Relaxed structures from a DFT study of dicobalt hexacarbonyl tert-butylacetylene adsorbed on amorphous InGaZnO4 with 6.9 OH per nm²

They can include metastable forms and reference structures, such as a clean host or a free molecule. Learned potentials proposed many of the starting structures, and made any amorphous part.

A slab (C12Co2Ga24H38In24O116Zn24), relaxed in r2SCAN+rVV10 with the first 98 atoms held:
240
Lattice="15.4868 0 0 -0.1021 15.0352 0 0 0 36" pbc="T T F"
H 13.029 4.179 5.038
H 4.184 5.554 5
H 5.234 11.696 5.038
H 11.877 13.072 5
O 13.683 4.069 5.732
H 7.177 4.803 5.737
O 5.889 11.587 5.732
H 14.87 12.321 5.737
O 4.207 5.426 5.95
O 11.899 12.943 5.95
O 13.053 0.759 6.05
O 5.259 8.277 6.05
H 0.749 6.621 6.134
H 8.441 14.139 6.134
O 7.815 4.482 6.381
O 0.02 12 6.381
H 9.416 5.014 6.561
H 1.622 12.531 6.561
Zn 7.619 2.545 6.902
Zn 15.311 10.063 6.902
O 5.814 2.281 7.016
Zn 14.177 5.475 7.03
O 0.263 6.619 6.963
O 13.507 9.799 7.016
Zn 6.383 12.993 7.03
O 7.955 14.137 6.963
In 13.474 2.422 7.124
Zn 4.81 3.884 7.088
Ga 4.793 6.894 7.071
In 5.679 9.94 7.124
Zn 12.502 11.401 7.088
Ga 12.486 14.412 7.071
O 10.194 4.968 7.162
O 2.399 12.485 7.162
O 9.234 1.816 7.442
O 1.44 9.334 7.442
O 5.685 5.521 8.051
O 12.799 6.346 8.114
O 13.377 13.039 8.051
O 5.005 13.863 8.114
O 3.44 1.095 8.243
Ga 9.948 3.357 8.173
Zn 7.566 5.383 8.236
O 11.132 8.613 8.243
Ga 2.154 10.875 8.173
Zn 15.258 12.901 8.236
O 14.334 3.949 8.269
O 6.54 11.467 8.269
O 11.721 3.012 8.376
O 3.424 4.023 8.447
H 2.582 4.517 8.396
In 10.544 6.698 8.402
O 3.55 7.158 8.45
O 3.927 10.53 8.376
O 11.116 11.54 8.447
H 10.275 12.035 8.396
In 2.75 14.216 8.402
O 11.243 14.675 8.45
In 5.529 0.868 8.578
In 1.426 7.387 8.645
In 13.221 8.385 8.578
In 9.118 14.905 8.645
O 13.867 1.059 8.787
O 6.073 8.577 8.787
O 8.496 6.919 8.881
O 0.701 14.437 8.881
O 8.463 3.826 9.243
O 0.668 11.343 9.243
O 7.379 0.467 9.582
In 12.734 4.636 9.6
O 1.461 5.46 9.619
O 15.071 7.985 9.582
In 4.939 12.153 9.6
O 9.153 12.978 9.619
Ga 15.463 0.855 9.681
O 1.015 2.371 9.734
Zn 0.083 4.048 9.749
Ga 7.668 8.373 9.681
O 8.707 9.889 9.734
Zn 7.775 11.566 9.749
In 12.019 1.399 9.783
In 4.501 5.53 9.838
In 4.225 8.917 9.783
In 12.194 13.047 9.838
In 3.087 2.375 9.89
In 10.779 9.893 9.89
O 10.985 5.633 10.12
O 3.19 13.151 10.12
O 5.166 2.21 10.183
O 12.858 9.728 10.183
O 9.916 1.225 10.385
Zn 8.12 2.108 10.381
O 2.121 8.743 10.385
Zn 0.326 9.626 10.381
Zn 7.973 4.783 10.968
O 14.294 5.046 10.964
Zn 0.179 12.3 10.968
O 6.499 12.564 10.964
O 6.314 5.723 10.875
O 14.004 13.26 10.893
O 12.496 3 10.967
O 4.658 10.538 10.966
O 10.434 8.146 11.11
O 2.741 0.632 11.217
O 3.531 4.266 11.207
O 11.226 11.801 11.21
Zn 14.967 6.878 11.288
Zn 7.168 14.387 11.277
Ga 1.909 5.075 11.438
O 4.307 7.413 11.386
Ga 9.596 12.59 11.437
O 11.972 14.943 11.41
O 15.14 0.832 11.528
O 7.313 8.362 11.516
Ga 2.854 13.895 11.832
O 7.454 2.989 11.897
Ga 10.607 6.377 11.862
O 15.157 10.529 11.907
Ga 13.742 14.671 12.048
Ga 10.361 0.485 12.122
Ga 6.079 7.106 12.067
O 0.889 3.7 12.169
O 1.333 6.65 12.197
Ga 2.612 7.982 12.17
O 8.585 11.212 12.171
O 9.025 14.162 12.206
In 5.438 2.318 12.271
O 9.205 5.179 12.329
In 13.112 9.852 12.273
O 1.433 12.734 12.3
In 9.146 9.129 12.439
In 1.46 1.632 12.532
In 13.258 3.927 12.584
O 13.958 7.907 12.635
In 5.436 11.411 12.597
O 6.31 0.385 12.659
O 4.284 13.219 12.832
O 12.04 5.657 12.892
Zn 8.909 3.385 13.147
O 10.188 1.989 13.184
O 2.41 9.514 13.231
Zn 1.108 10.879 13.189
O 3.545 2.227 13.546
O 9.819 7.357 13.465
O 11.205 9.782 13.518
Ga 5.618 14.099 13.749
O 1.928 14.896 13.692
O 5.519 3.869 13.778
Ga 13.359 6.613 13.761
O 6.679 6.937 13.803
O 13.159 11.437 13.762
O 14.291 14.544 13.814
Zn 0.559 13.625 13.871
O 13.035 2.412 14.007
Ga 0.557 4.141 13.969
O 14.47 5.088 14
O 5.296 9.831 13.954
Ga 8.239 11.589 13.972
O 6.665 12.546 14.014
O 3.619 7.349 14.096
H 6.38 3.992 14.234
Zn 8.507 6.131 14.171
H 14.022 11.563 14.219
O 11.309 14.904 14.234
O 0.632 2.339 14.45
O 2.213 4.726 14.414
O 8.379 9.784 14.435
Ga 11.432 1.707 14.518
Ga 3.688 9.179 14.539
O 9.844 12.252 14.483
O 0.175 11.899 14.646
Ga 3.869 3.749 14.71
O 8.095 4.272 14.728
Ga 11.521 11.266 14.714
Zn 14.52 1.428 14.773
Zn 6.77 8.854 14.757
O 3.228 11.733 15.013
In 10.579 8.347 15.094
Zn 13.027 14.001 15.13
In 3.021 0.829 15.166
Zn 5.449 6.448 15.177
Ga 2.707 6.265 15.32
O 12.55 7.364 15.276
O 4.786 14.765 15.292
Ga 10.335 13.783 15.383
H 8.377 4.013 15.61
H 0.44 11.798 15.573
H 13.157 7.917 15.785
O 4.215 5.25 15.864
O 11.86 12.766 15.896
O 9.179 7.068 16.004
O 15.269 9.317 15.967
C 2.841 12.115 16.037
H 5.352 14.992 16.038
O 3.757 2.496 16.185
O 11.374 9.986 16.164
O 13.758 0.495 16.312
O 10.968 2.004 16.251
O 6.141 7.902 16.319
O 3.441 9.052 16.338
O 1.422 6.842 16.404
O 9.079 14.567 16.372
O 1.562 0.183 16.607
H 9.486 0.416 16.62
H 11.19 2.883 16.571
H 8.534 7.397 16.642
H 1.72 7.697 16.74
H 5.392 8.346 16.747
H 13.038 0.957 16.763
H 3.131 9.836 16.807
C 0.256 9.932 16.819
H 3.435 2.849 17.02
H 11.116 10.354 17.015
C 1.151 14.13 17.198
H 14.807 14.791 17.184
O 15.37 14.031 17.538
Co 2.31 12.634 17.612
C 3.581 13.718 18.041
Co 0.682 10.808 18.301
O 4.406 14.493 18.254
C 14.621 11.619 18.646
C 2.583 11.081 18.724
H 3.368 10.372 18.948
O 13.596 12.033 18.935
C 0.574 9.403 19.343
C 1.841 12.001 19.383
O 0.52 8.47 20.002
H 1.344 14.63 20.103
H 15.366 13.684 20.375
H 3.626 13.673 20.655
C 0.887 13.875 20.745
C 1.726 12.598 20.758
H 3.763 12.021 21.277
C 3.139 12.916 21.27
H 0.063 11.343 21.402
H 1.657 10.643 21.723
C 1.085 11.572 21.704
H 0.812 14.283 21.756
H 3.08 13.302 22.29
H 1.06 11.978 22.717
